Relaxed point defects in Na2Pt2O3 (P41212)

Each is one defect in a periodic cell, named by the atoms that it adds and removes. Nearby atoms may have rearranged, and its site needn't be the most stable one. Unless it was free, the lattice is the bulk crystal's, which may come from another functional.

N in place of one O atom (NNa32O47Pt32, charge -1), loosely relaxed in r2SCAN:
112
Lattice="-12.0233 0 0 0 -12.0233 0 -6.0116 -6.0116 10.9408" pbc="T T T"
N -10.624 -10.625 -0.001
O -4.608 -10.623 0.01
O -11.499 -7.605 0.36
O -5.483 -7.611 0.375
O -11.511 -1.62 0.363
O -5.491 -1.602 0.381
Na -7.632 -9.805 1.235
Na -1.554 -9.822 1.245
Na -7.619 -3.798 1.248
Na -1.578 -3.801 1.242
Pt -10.541 -12.094 1.323
Pt -10.517 -9.139 1.308
Pt -4.522 -12.116 1.383
Pt -4.493 -9.108 1.36
Pt -10.535 -6.107 1.376
Pt -4.518 -6.102 1.376
Pt -10.519 -3.104 1.357
Pt -4.499 -3.098 1.359
Na -7.456 -12.804 1.504
Na -1.391 -12.818 1.494
Na -7.44 -6.812 1.484
Na -1.398 -6.816 1.479
O -9.52 -10.63 2.342
O -3.53 -10.618 2.365
O -9.543 -4.611 2.361
O -3.53 -4.607 2.362
O -4.408 -7.61 2.735
O -4.414 -1.611 2.737
O -10.42 -7.588 2.751
O -10.426 -1.645 2.752
O -13.426 -8.479 3.111
O -7.416 -8.481 3.111
O -13.438 -2.49 3.111
O -7.413 -2.493 3.113
Na -11.221 -10.629 3.941
Na -5.223 -10.614 3.974
Na -11.224 -4.595 3.973
Na -5.221 -4.598 3.986
Pt -8.933 -13.561 4.114
Pt -11.934 -13.534 4.093
Pt -5.924 -13.518 4.095
Pt -2.92 -13.54 4.113
Pt -11.926 -7.489 4.096
Pt -8.926 -7.504 4.112
Pt -5.917 -7.504 4.097
Pt -2.915 -7.521 4.115
Na -14.226 -10.423 4.216
Na -8.232 -10.422 4.21
Na -14.229 -4.429 4.227
Na -8.234 -4.432 4.225
O -10.426 -12.566 5.096
O -4.415 -12.551 5.1
O -10.42 -6.52 5.104
O -4.411 -6.531 5.103
O -13.434 -13.422 5.466
O -7.413 -13.427 5.47
O -13.428 -7.419 5.47
O -7.406 -7.423 5.472
O -12.546 -10.425 5.835
O -6.538 -10.427 5.839
O -12.535 -4.411 5.838
O -6.552 -4.413 5.841
Na -10.447 -14.243 6.717
Na -4.424 -14.243 6.73
Na -10.441 -8.215 6.713
Na -4.423 -8.213 6.719
Pt -13.522 -14.942 6.827
Pt -7.555 -14.948 6.823
Pt -13.519 -11.932 6.841
Pt -7.509 -11.935 6.841
Pt -13.539 -8.93 6.823
Pt -7.53 -8.933 6.826
Pt -13.505 -5.917 6.844
Pt -7.522 -5.92 6.842
Na -10.608 -11.235 6.951
Na -4.597 -11.235 6.964
Na -10.605 -5.211 6.971
Na -4.612 -5.208 6.997
O -14.496 -13.43 7.828
O -8.503 -13.424 7.826
O -14.493 -7.418 7.829
O -8.498 -7.425 7.828
O -13.598 -16.435 8.189
O -7.651 -16.439 8.186
O -13.619 -10.423 8.203
O -7.619 -10.427 8.201
O -10.619 -15.552 8.582
O -16.64 -15.535 8.597
O -16.628 -9.542 8.575
O -10.617 -9.543 8.577
Na -6.79 -13.467 9.435
Na -6.8 -7.402 9.444
Na -12.819 -13.452 9.451
Na -12.823 -7.413 9.458
Pt -6.082 -16.554 9.617
Pt -15.149 -16.531 9.632
Pt -12.12 -16.537 9.568
Pt -9.105 -16.517 9.585
Pt -15.116 -10.503 9.578
Pt -12.114 -10.527 9.565
Pt -9.104 -10.505 9.581
Pt -6.103 -10.531 9.558
Na -15.813 -13.647 9.704
Na -9.806 -13.62 9.696
Na -15.826 -7.57 9.697
Na -9.812 -7.587 9.695
O -13.614 -17.512 10.58
O -7.63 -17.521 10.58
O -13.621 -11.495 10.564
O -7.612 -11.503 10.558
O -16.63 -10.625 10.927
O -10.616 -10.619 10.939
